Relaxed structures from a DFT study of the basal ⟨a⟩ edge dislocation in Zr (P63/mmc)

They can include metastable forms and reference structures, such as a clean host or a free molecule. Learned potentials proposed many of the starting structures, and made any amorphous part.

A clean dipole's atoms and cell (Zr372), relaxed in PBEsol:
372
Lattice="49.2111 0 0 0.0724 30.7963 2.7566 0 0 5.5132" pbc="T T T"
Zr 44.704 1.301 0.949
Zr 15.242 1.492 0.94
Zr 47.996 1.47 0.94
Zr 2.085 1.617 0.93
Zr 11.94 1.635 0.929
Zr 5.378 1.71 0.918
Zr 8.652 1.717 0.917
Zr 28.423 5.947 0.914
Zr 31.638 5.909 0.915
Zr 34.851 5.949 0.913
Zr 25.208 6.051 0.912
Zr 38.064 6.051 0.912
Zr 21.985 6.196 0.912
Zr 41.283 6.191 0.911
Zr 44.519 6.345 0.911
Zr 18.742 6.355 0.913
Zr 15.462 6.509 0.909
Zr 47.788 6.493 0.911
Zr 1.897 6.625 0.895
Zr 12.129 6.645 0.885
Zr 5.285 6.737 0.859
Zr 8.724 6.75 0.85
Zr 31.626 0.826 0.971
Zr 28.369 0.867 0.97
Zr 34.883 0.867 0.97
Zr 25.103 0.979 0.966
Zr 38.149 0.977 0.966
Zr 21.825 1.139 0.96
Zr 41.423 1.13 0.958
Zr 18.539 1.318 0.951
Zr 0.361 4.063 1.724
Zr 13.668 4.085 1.717
Zr 3.684 4.202 1.692
Zr 10.344 4.22 1.684
Zr 7.014 4.271 1.675
Zr 26.769 3.449 1.802
Zr 30.011 3.374 1.807
Zr 33.252 3.375 1.807
Zr 36.493 3.45 1.803
Zr 23.521 3.582 1.792
Zr 39.739 3.579 1.794
Zr 20.259 3.747 1.776
Zr 42.995 3.736 1.779
Zr 16.976 3.921 1.75
Zr 46.271 3.903 1.756
Zr 26.901 8.546 1.819
Zr 30.063 8.47 1.813
Zr 33.23 8.472 1.813
Zr 36.391 8.55 1.819
Zr 23.75 8.675 1.834
Zr 39.543 8.675 1.83
Zr 30.109 13.601 1.843
Zr 33.21 13.606 1.844
Zr 20.613 8.828 1.861
Zr 42.684 8.822 1.853
Zr 17.497 8.986 1.916
Zr 45.807 8.973 1.9
Zr 27.015 13.702 1.854
Zr 36.302 13.709 1.854
Zr 23.93 13.853 1.869
Zr 39.389 13.851 1.867
Zr 20.851 14.021 1.89
Zr 42.471 14.011 1.887
Zr 17.777 14.194 1.916
Zr 45.551 14.176 1.912
Zr 48.625 14.34 1.939
Zr 14.709 14.366 1.944
Zr 30.163 18.753 1.856
Zr 33.162 18.764 1.856
Zr 27.156 18.893 1.851
Zr 36.171 18.9 1.853
Zr 24.126 19.063 1.86
Zr 39.206 19.059 1.861
Zr 21.067 19.237 1.873
Zr 42.271 19.225 1.872
Zr 17.981 19.407 1.885
Zr 45.362 19.386 1.883
Zr 48.468 19.542 1.894
Zr 14.878 19.566 1.895
Zr 2.374 19.681 1.902
Zr 11.763 19.701 1.902
Zr 5.501 19.773 1.904
Zr 8.636 19.782 1.904
Zr 14.426 9.14 2.009
Zr 48.893 9.119 1.984
Zr 2.481 14.498 1.965
Zr 11.646 14.524 1.969
Zr 5.539 14.622 1.981
Zr 8.593 14.636 1.983
Zr 2.698 9.264 2.097
Zr 11.432 9.291 2.12
Zr 5.628 9.399 2.184
Zr 8.518 9.413 2.194
Zr 30.21 21.396 3.309
Zr 33.099 21.41 3.314
Zr 27.294 21.529 3.383
Zr 36.028 21.535 3.399
Zr 30.135 16.177 3.517
Zr 33.188 16.184 3.518
Zr 27.079 16.295 3.531
Zr 36.244 16.303 3.534
Zr 24.296 21.684 3.496
Zr 39.039 21.677 3.511
Zr 3.581 6.685 3.635
Zr 10.436 6.704 3.623
Zr 7.003 6.765 3.604
Zr 30.086 11.03 3.596
Zr 33.22 11.033 3.596
Zr 26.958 11.117 3.598
Zr 36.347 11.121 3.598
Zr 23.843 11.256 3.605
Zr 39.464 11.255 3.606
Zr 20.741 11.418 3.616
Zr 42.571 11.409 3.617
Zr 17.657 11.588 3.627
Zr 45.662 11.57 3.628
Zr 48.73 11.736 3.64
Zr 14.599 11.762 3.638
Zr 2.557 11.899 3.65
Zr 11.571 11.927 3.646
Zr 5.568 12.042 3.647
Zr 8.567 12.059 3.643
Zr 24.016 16.458 3.556
Zr 39.311 16.455 3.56
Zr 20.947 16.631 3.584
Zr 42.384 16.62 3.587
Zr 17.873 16.804 3.61
Zr 45.463 16.785 3.613
Zr 48.546 16.945 3.633
Zr 14.793 16.97 3.631
Zr 2.422 17.093 3.647
Zr 11.709 17.116 3.646
Zr 21.222 21.838 3.588
Zr 42.123 21.823 3.597
Zr 18.105 21.996 3.641
Zr 45.246 21.974 3.645
Zr 29.998 0.836 3.728
Zr 33.253 0.837 3.727
Zr 26.737 0.915 3.725
Zr 36.515 0.915 3.725
Zr 39.786 1.05 3.718
Zr 23.465 1.055 3.72
Zr 20.183 1.228 3.712
Zr 43.063 1.214 3.71
Zr 16.892 1.407 3.702
Zr 46.349 1.387 3.701
Zr 0.434 1.548 3.692
Zr 13.592 1.569 3.691
Zr 3.734 1.673 3.681
Zr 7.016 1.725 3.672
Zr 10.293 1.686 3.679
Zr 30.03 5.918 3.671
Zr 33.244 5.919 3.671
Zr 26.816 5.992 3.669
Zr 36.457 5.994 3.669
Zr 23.598 6.12 3.668
Zr 39.672 6.118 3.668
Zr 20.367 6.275 3.669
Zr 42.898 6.268 3.668
Zr 17.107 6.434 3.669
Zr 46.148 6.42 3.668
Zr 0.23 6.561 3.663
Zr 13.803 6.579 3.657
Zr 5.515 17.2 3.656
Zr 8.616 17.212 3.656
Zr 14.968 22.146 3.667
Zr 48.386 22.123 3.669
Zr 2.327 22.253 3.681
Zr 5.489 22.335 3.687
Zr 8.655 22.343 3.687
Zr 11.817 22.271 3.68
Zr 21.732 26.905 3.75
Zr 41.648 26.892 3.745
Zr 18.451 27.078 3.724
Zr 44.926 27.059 3.721
Zr 15.191 27.24 3.708
Zr 48.184 27.219 3.707
Zr 2.22 27.352 3.698
Zr 5.461 27.432 3.693
Zr 8.702 27.438 3.693
Zr 11.944 27.369 3.698
Zr 31.694 26.538 3.825
Zr 28.364 26.596 3.813
Zr 35.024 26.601 3.811
Zr 25.039 26.737 3.783
Zr 38.346 26.734 3.777
Zr 5.349 4.251 4.438
Zr 8.679 4.261 4.432
Zr 21.892 3.662 4.542
Zr 41.365 3.655 4.544
Zr 18.621 3.834 4.521
Zr 44.63 3.819 4.525
Zr 15.325 4.005 4.491
Zr 47.918 3.984 4.497
Zr 2.021 4.136 4.463
Zr 12.007 4.158 4.456
Zr 16.884 29.686 4.541
Zr 46.497 29.665 4.542
Zr 0.561 29.821 4.535
Zr 13.608 29.841 4.533
Zr 3.828 29.937 4.53
Zr 10.342 29.949 4.53
Zr 7.086 29.983 4.529
Zr 28.39 3.403 4.562
Zr 31.631 3.365 4.564
Zr 34.872 3.404 4.562
Zr 25.146 3.51 4.554
Zr 38.115 3.509 4.556
Zr 28.481 8.499 4.572
Zr 31.646 8.46 4.569
Zr 34.811 8.503 4.572
Zr 25.324 8.606 4.582
Zr 37.968 8.608 4.581
Zr 41.115 8.747 4.596
Zr 22.18 8.75 4.602
Zr 19.051 8.907 4.641
Zr 44.248 8.897 4.629
Zr 28.56 13.642 4.605
Zr 31.659 13.588 4.599
Zr 34.757 13.649 4.605
Zr 25.472 13.774 4.617
Zr 37.846 13.777 4.616
Zr 22.39 13.935 4.636
Zr 40.93 13.93 4.633
Zr 31.663 18.734 4.614
Zr 28.662 18.814 4.608
Zr 34.664 18.827 4.609
Zr 25.645 18.976 4.611
Zr 37.685 18.978 4.613
Zr 40.735 19.142 4.623
Zr 22.6 19.15 4.623
Zr 19.527 19.323 4.636
Zr 43.814 19.306 4.634
Zr 16.431 19.489 4.647
Zr 46.913 19.465 4.645
Zr 29.978 24.062 4.647
Zr 33.417 24.07 4.644
Zr 26.576 24.176 4.611
Zr 36.809 24.174 4.608
Zr 23.246 24.315 4.591
Zr 40.13 24.303 4.589
Zr 19.968 24.469 4.589
Zr 43.403 24.451 4.587
Zr 16.728 24.627 4.589
Zr 46.641 24.605 4.589
Zr 0.65 24.748 4.589
Zr 13.506 24.769 4.588
Zr 3.864 24.856 4.587
Zr 7.077 24.901 4.585
Zr 10.291 24.868 4.586
Zr 30.058 29.095 4.583
Zr 33.332 29.097 4.582
Zr 26.769 29.183 4.571
Zr 36.624 29.184 4.57
Zr 23.466 29.333 4.56
Zr 39.924 29.326 4.56
Zr 20.17 29.508 4.55
Zr 43.215 29.493 4.55
Zr 47.356 9.046 4.693
Zr 15.953 9.064 4.714
Zr 19.313 14.107 4.66
Zr 44.011 14.093 4.656
Zr 16.242 14.281 4.687
Zr 47.088 14.258 4.682
Zr 0.948 14.421 4.709
Zr 13.176 14.448 4.714
Zr 4.011 14.567 4.732
Zr 7.066 14.648 4.74
Zr 10.119 14.59 4.735
Zr 0.814 19.615 4.655
Zr 13.322 19.638 4.656
Zr 3.936 19.735 4.66
Zr 7.068 19.79 4.661
Zr 10.2 19.751 4.66
Zr 1.201 9.191 4.796
Zr 12.918 9.216 4.822
Zr 4.173 9.336 4.905
Zr 9.966 9.359 4.923
Zr 7.073 9.432 4.955
Zr 31.654 21.378 6.058
Zr 28.76 21.456 6.092
Zr 34.554 21.467 6.106
Zr 25.806 21.607 6.195
Zr 37.522 21.606 6.212
Zr 28.608 16.226 6.279
Zr 31.662 16.161 6.273
Zr 34.715 16.236 6.281
Zr 25.549 16.374 6.3
Zr 37.777 16.377 6.304
Zr 22.482 16.544 6.327
Zr 40.847 16.537 6.33
Zr 40.574 21.749 6.316
Zr 22.766 21.761 6.304
Zr 31.653 11.02 6.353
Zr 28.521 11.064 6.353
Zr 34.785 11.069 6.353
Zr 25.399 11.182 6.358
Zr 37.907 11.185 6.358
Zr 22.29 11.335 6.367
Zr 41.019 11.331 6.368
Zr 19.196 11.502 6.378
Zr 44.119 11.489 6.379
Zr 16.124 11.675 6.389
Zr 47.2 11.653 6.391
Zr 1.042 11.818 6.402
Zr 13.082 11.847 6.4
Zr 4.065 11.976 6.407
Zr 10.067 12.003 6.402
Zr 7.068 12.075 6.399
Zr 19.411 16.718 6.354
Zr 43.923 16.702 6.357
Zr 16.334 16.889 6.378
Zr 47.004 16.866 6.38
Zr 0.878 17.022 6.397
Zr 13.252 17.046 6.396
Zr 3.967 17.155 6.409
Zr 7.066 17.221 6.415
Zr 10.164 17.173 6.408
Zr 19.667 21.917 6.376
Zr 43.681 21.899 6.381
Zr 46.814 22.05 6.416
Zr 16.538 22.073 6.413
Zr 0.75 22.192 6.432
Zr 13.394 22.213 6.432
Zr 3.907 22.302 6.441
Zr 7.072 22.35 6.445
Zr 10.238 22.316 6.441
Zr 7.081 27.445 6.449
Zr 23.382 26.819 6.522
Zr 40 26.811 6.517
Zr 20.088 26.992 6.492
Zr 43.29 26.976 6.488
Zr 46.557 27.141 6.47
Zr 16.819 27.162 6.472
Zr 0.597 27.29 6.459
Zr 13.566 27.31 6.459
Zr 3.84 27.4 6.451
Zr 10.323 27.412 6.452
Zr 30.029 26.552 6.578
Zr 33.36 26.556 6.579
Zr 26.7 26.662 6.556
Zr 36.686 26.664 6.551
Zr 21.601 24.39 7.345
Zr 41.772 24.375 7.344
Zr 18.345 24.549 7.346
Zr 45.025 24.528 7.345
Zr 15.115 24.702 7.345
Zr 48.253 24.679 7.346
Zr 2.258 24.808 7.345
Zr 11.898 24.825 7.344
Zr 5.47 24.888 7.343
Zr 8.684 24.894 7.342
Zr 28.417 29.129 7.334
Zr 31.694 29.084 7.341
Zr 34.975 29.131 7.333
Zr 25.117 29.253 7.322
Zr 38.274 29.25 7.322
Zr 21.817 29.419 7.312
Zr 41.571 29.408 7.312
Zr 18.526 29.598 7.302
Zr 44.857 29.58 7.303
Zr 48.135 29.747 7.295
Zr 15.245 29.768 7.293
Zr 2.196 29.886 7.289
Zr 11.974 29.903 7.287
Zr 5.458 29.97 7.286
Zr 8.713 29.976 7.286
Zr 31.699 24.045 7.41
Zr 28.268 24.113 7.386
Zr 35.123 24.117 7.383
Zr 24.903 24.244 7.354
Zr 38.476 24.237 7.352

A clean dipole's atoms and cell (Zr372), relaxed in PBEsol:
372
Lattice="49.215 0 0 0.0857 30.7941 2.7566 0 0 5.5132" pbc="T T T"
Zr 21.74 1.416 0.948
Zr 5.28 1.527 0.94
Zr 18.438 1.576 0.937
Zr 8.581 1.655 0.931
Zr 11.866 1.717 0.92
Zr 15.141 1.688 0.924
Zr 34.89 5.916 0.921
Zr 38.105 5.91 0.921
Zr 31.676 5.995 0.918
Zr 41.318 5.979 0.919
Zr 28.457 6.126 0.916
Zr 44.532 6.101 0.917
Zr 47.756 6.249 0.917
Zr 25.224 6.282 0.917
Zr 1.789 6.401 0.918
Zr 21.959 6.44 0.916
Zr 5.075 6.543 0.913
Zr 18.647 6.583 0.902
Zr 8.418 6.666 0.886
Zr 15.268 6.71 0.867
Zr 11.831 6.753 0.853
Zr 34.853 0.835 0.977
Zr 38.108 0.829 0.977
Zr 31.59 0.919 0.974
Zr 41.369 0.9 0.975
Zr 44.639 1.031 0.968
Zr 28.317 1.063 0.968
Zr 25.034 1.237 0.959
Zr 47.915 1.194 0.96
Zr 1.985 1.366 0.951
Zr 3.554 3.963 1.75
Zr 20.172 4.014 1.732
Zr 6.865 4.115 1.716
Zr 10.191 4.234 1.687
Zr 16.851 4.166 1.699
Zr 13.521 4.259 1.68
Zr 33.246 3.404 1.81
Zr 36.488 3.36 1.813
Zr 39.729 3.392 1.812
Zr 30.001 3.515 1.801
Zr 42.971 3.492 1.806
Zr 46.221 3.636 1.795
Zr 26.746 3.669 1.787
Zr 0.269 3.799 1.777
Zr 23.472 3.842 1.764
Zr 33.347 8.501 1.822
Zr 36.512 8.454 1.818
Zr 39.678 8.49 1.821
Zr 30.192 8.611 1.832
Zr 42.837 8.592 1.828
Zr 45.985 8.729 1.842
Zr 36.532 13.582 1.847
Zr 27.049 8.756 1.853
Zr 23.924 8.913 1.894
Zr 49.121 8.878 1.872
Zr 3.02 9.027 1.931
Zr 33.434 13.646 1.855
Zr 39.632 13.633 1.853
Zr 30.347 13.781 1.867
Zr 42.722 13.758 1.863
Zr 27.266 13.942 1.886
Zr 45.808 13.91 1.878
Zr 24.19 14.115 1.911
Zr 48.89 14.072 1.9
Zr 2.753 14.236 1.926
Zr 21.12 14.29 1.938
Zr 36.546 18.727 1.863
Zr 33.545 18.821 1.857
Zr 39.547 18.806 1.856
Zr 30.527 18.983 1.861
Zr 42.567 18.957 1.859
Zr 45.615 19.121 1.87
Zr 27.48 19.157 1.873
Zr 24.404 19.331 1.884
Zr 48.693 19.285 1.881
Zr 2.576 19.443 1.892
Zr 21.307 19.496 1.895
Zr 5.688 19.593 1.901
Zr 18.196 19.644 1.904
Zr 8.809 19.716 1.907
Zr 11.939 19.78 1.907
Zr 15.073 19.752 1.907
Zr 20.832 9.07 1.973
Zr 6.085 9.171 2.03
Zr 5.825 14.398 1.953
Zr 8.889 14.544 1.977
Zr 18.055 14.457 1.965
Zr 11.945 14.637 1.987
Zr 14.998 14.595 1.984
Zr 17.807 9.223 2.085
Zr 9.068 9.312 2.14
Zr 11.976 9.419 2.2
Zr 14.867 9.369 2.18
Zr 36.554 21.37 3.308
Zr 39.45 21.447 3.345
Zr 33.658 21.462 3.349
Zr 42.41 21.588 3.45
Zr 33.487 16.232 3.529
Zr 36.54 16.154 3.522
Zr 39.594 16.218 3.528
Zr 42.655 16.357 3.55
Zr 30.695 21.613 3.454
Zr 16.967 6.65 3.642
Zr 10.116 6.719 3.624
Zr 13.553 6.751 3.61
Zr 36.522 11.013 3.602
Zr 33.391 11.066 3.602
Zr 39.656 11.055 3.602
Zr 30.271 11.188 3.607
Zr 42.779 11.167 3.607
Zr 27.163 11.342 3.616
Zr 45.893 11.312 3.616
Zr 24.071 11.509 3.627
Zr 48.995 11.469 3.626
Zr 2.864 11.631 3.637
Zr 21.003 11.684 3.639
Zr 5.921 11.795 3.648
Zr 17.964 11.857 3.65
Zr 11.952 12.063 3.648
Zr 30.427 16.381 3.552
Zr 45.726 16.517 3.576
Zr 27.36 16.551 3.578
Zr 24.288 16.726 3.605
Zr 48.802 16.681 3.603
Zr 2.668 16.844 3.626
Zr 21.211 16.897 3.628
Zr 5.753 16.999 3.644
Zr 18.129 17.054 3.645
Zr 45.455 21.73 3.557
Zr 27.647 21.766 3.56
Zr 24.543 21.924 3.628
Zr 48.559 21.878 3.626
Zr 36.48 0.822 3.734
Zr 33.223 0.868 3.732
Zr 39.737 0.855 3.733
Zr 29.955 0.986 3.728
Zr 43.003 0.96 3.729
Zr 26.676 1.147 3.72
Zr 46.276 1.11 3.721
Zr 0.342 1.28 3.712
Zr 23.388 1.327 3.71
Zr 3.632 1.449 3.702
Zr 20.09 1.5 3.699
Zr 6.931 1.597 3.693
Zr 16.786 1.641 3.688
Zr 10.227 1.696 3.681
Zr 13.502 1.714 3.677
Zr 33.283 5.947 3.676
Zr 36.498 5.903 3.678
Zr 39.711 5.936 3.676
Zr 42.924 6.035 3.674
Zr 30.067 6.056 3.674
Zr 26.843 6.202 3.673
Zr 46.142 6.173 3.673
Zr 0.161 6.325 3.674
Zr 23.596 6.362 3.673
Zr 3.426 6.475 3.673
Zr 20.31 6.514 3.669
Zr 6.739 6.606 3.659
Zr 8.947 11.951 3.654
Zr 14.951 12.013 3.651
Zr 8.842 17.134 3.655
Zr 11.938 17.211 3.662
Zr 15.039 17.177 3.657
Zr 2.475 22.028 3.662
Zr 21.412 22.079 3.663
Zr 5.621 22.17 3.679
Zr 18.266 22.218 3.68
Zr 8.777 22.284 3.687
Zr 11.941 22.34 3.692
Zr 15.108 22.315 3.689
Zr 24.951 26.999 3.737
Zr 48.155 26.953 3.74
Zr 2.209 27.118 3.719
Zr 21.683 27.169 3.717
Zr 5.461 27.269 3.707
Zr 18.431 27.314 3.704
Zr 8.705 27.383 3.699
Zr 11.946 27.435 3.696
Zr 15.187 27.41 3.698
Zr 38.217 26.543 3.827
Zr 34.887 26.551 3.826
Zr 41.546 26.644 3.804
Zr 31.559 26.667 3.8
Zr 28.243 26.825 3.767
Zr 44.863 26.79 3.77
Zr 15.187 4.225 4.444
Zr 11.856 4.262 4.437
Zr 47.85 3.716 4.543
Zr 25.112 3.755 4.534
Zr 1.908 3.882 4.521
Zr 21.825 3.929 4.506
Zr 5.207 4.042 4.489
Zr 18.513 4.093 4.471
Zr 8.527 4.181 4.457
Zr 23.388 29.606 4.547
Zr 3.786 29.723 4.544
Zr 20.107 29.774 4.539
Zr 7.058 29.866 4.537
Zr 16.837 29.905 4.534
Zr 10.322 29.955 4.533
Zr 13.577 29.97 4.532
Zr 34.867 3.372 4.569
Zr 38.109 3.366 4.57
Zr 41.35 3.435 4.566
Zr 31.624 3.453 4.563
Zr 28.375 3.589 4.552
Zr 44.595 3.56 4.557
Zr 31.768 8.55 4.583
Zr 34.928 8.467 4.576
Zr 38.096 8.462 4.575
Zr 41.259 8.534 4.58
Zr 28.619 8.681 4.597
Zr 44.412 8.657 4.591
Zr 25.484 8.834 4.626
Zr 47.555 8.803 4.611
Zr 34.981 13.601 4.607
Zr 38.083 13.594 4.605
Zr 31.889 13.708 4.617
Zr 41.177 13.69 4.614
Zr 44.265 13.832 4.626
Zr 28.806 13.859 4.633
Zr 47.349 13.99 4.645
Zr 38.046 18.747 4.617
Zr 35.047 18.756 4.616
Zr 32.039 18.9 4.614
Zr 41.054 18.88 4.613
Zr 44.087 19.039 4.621
Zr 29.007 19.07 4.624
Zr 25.945 19.245 4.635
Zr 47.151 19.204 4.632
Zr 1.025 19.365 4.643
Zr 22.858 19.415 4.646
Zr 33.119 24.116 4.632
Zr 39.974 24.1 4.634
Zr 29.761 24.247 4.6
Zr 43.337 24.22 4.602
Zr 26.464 24.396 4.592
Zr 46.637 24.356 4.593
Zr 0.679 24.507 4.593
Zr 23.21 24.555 4.592
Zr 3.908 24.658 4.593
Zr 19.982 24.707 4.592
Zr 7.124 24.789 4.592
Zr 16.765 24.827 4.59
Zr 10.337 24.874 4.589
Zr 13.551 24.889 4.588
Zr 33.28 29.13 4.581
Zr 36.56 29.077 4.59
Zr 39.838 29.116 4.583
Zr 43.137 29.23 4.572
Zr 29.979 29.258 4.569
Zr 26.679 29.425 4.558
Zr 46.435 29.386 4.562
Zr 0.508 29.557 4.552
Zr 1.467 8.953 4.654
Zr 22.372 8.992 4.685
Zr 4.561 9.1 4.733
Zr 25.727 14.028 4.655
Zr 1.214 14.154 4.67
Zr 22.654 14.203 4.681
Zr 4.289 14.318 4.696
Zr 19.587 14.375 4.708
Zr 7.358 14.474 4.722
Zr 16.525 14.532 4.733
Zr 10.417 14.603 4.741
Zr 13.471 14.635 4.744
Zr 4.131 19.52 4.653
Zr 19.753 19.573 4.656
Zr 7.247 19.659 4.661
Zr 16.636 19.705 4.663
Zr 10.373 19.758 4.664
Zr 13.507 19.778 4.664
Zr 36.545 24.038 4.658
Zr 19.309 9.146 4.784
Zr 7.588 9.241 4.844
Zr 16.327 9.3 4.895
Zr 10.53 9.376 4.938
Zr 13.421 9.418 4.956
Zr 35.11 21.402 6.073
Zr 38 21.391 6.073
Zr 32.186 21.536 6.155
Zr 40.921 21.515 6.151
Zr 35.014 16.178 6.28
Zr 38.067 16.17 6.28
Zr 31.958 16.302 6.296
Zr 41.123 16.283 6.294
Zr 44.19 16.435 6.319
Zr 28.894 16.465 6.321
Zr 25.825 16.639 6.348
Zr 47.263 16.599 6.346
Zr 29.18 21.689 6.267
Zr 43.923 21.659 6.263
Zr 34.955 11.029 6.359
Zr 38.09 11.023 6.359
Zr 31.83 11.121 6.361
Zr 41.219 11.105 6.36
Zr 44.337 11.237 6.367
Zr 28.716 11.262 6.368
Zr 25.615 11.425 6.378
Zr 47.446 11.389 6.378
Zr 1.325 11.549 6.389
Zr 22.534 11.596 6.389
Zr 4.396 11.713 6.4
Zr 19.479 11.772 6.401
Zr 7.438 11.875 6.409
Zr 16.454 11.938 6.409
Zr 10.451 12.02 6.409
Zr 13.451 12.061 6.404
Zr 1.127 16.763 6.372
Zr 22.75 16.813 6.374
Zr 4.21 16.923 6.393
Zr 19.671 16.978 6.394
Zr 7.297 17.07 6.407
Zr 16.585 17.122 6.408
Zr 10.389 17.183 6.416
Zr 13.49 17.209 6.418
Zr 26.1 21.844 6.356
Zr 47.002 21.804 6.353
Zr 0.907 21.953 6.404
Zr 22.98 22.002 6.405
Zr 4.047 22.101 6.429
Zr 7.197 22.232 6.44
Zr 19.841 22.152 6.43
Zr 10.358 22.321 6.447
Zr 13.525 22.338 6.448
Zr 16.688 22.273 6.442
Zr 29.898 26.743 6.54
Zr 43.207 26.714 6.544
Zr 26.593 26.911 6.507
Zr 46.512 26.871 6.51
Zr 0.577 27.036 6.485
Zr 23.314 27.086 6.483
Zr 3.836 27.196 6.469
Zr 20.055 27.246 6.467
Zr 7.084 27.332 6.459
Zr 10.325 27.418 6.453
Zr 13.566 27.432 6.453
Zr 16.809 27.37 6.457
Zr 36.552 26.532 6.587
Zr 33.222 26.6 6.572
Zr 39.882 26.583 6.574
Zr 48.27 24.43 7.35
Zr 24.833 24.475 7.348
Zr 21.594 24.634 7.349
Zr 5.517 24.727 7.349
Zr 8.73 24.839 7.347
Zr 18.373 24.773 7.348
Zr 11.943 24.891 7.345
Zr 15.158 24.867 7.346
Zr 34.923 29.093 7.344
Zr 38.196 29.085 7.345
Zr 31.63 29.187 7.331
Zr 41.486 29.166 7.333
Zr 28.328 29.338 7.32
Zr 44.787 29.305 7.324
Zr 25.032 29.515 7.309
Zr 48.08 29.47 7.314
Zr 2.148 29.642 7.305
Zr 21.747 29.693 7.3
Zr 5.423 29.799 7.296
Zr 18.471 29.846 7.293
Zr 8.691 29.919 7.291
Zr 15.206 29.947 7.289
Zr 11.95 29.973 7.289
Zr 34.825 24.063 7.406
Zr 38.266 24.054 7.408
Zr 31.431 24.18 7.37
Zr 41.665 24.158 7.373
Zr 28.106 24.319 7.35
Zr 44.993 24.285 7.352
Zr 2.296 24.583 7.35
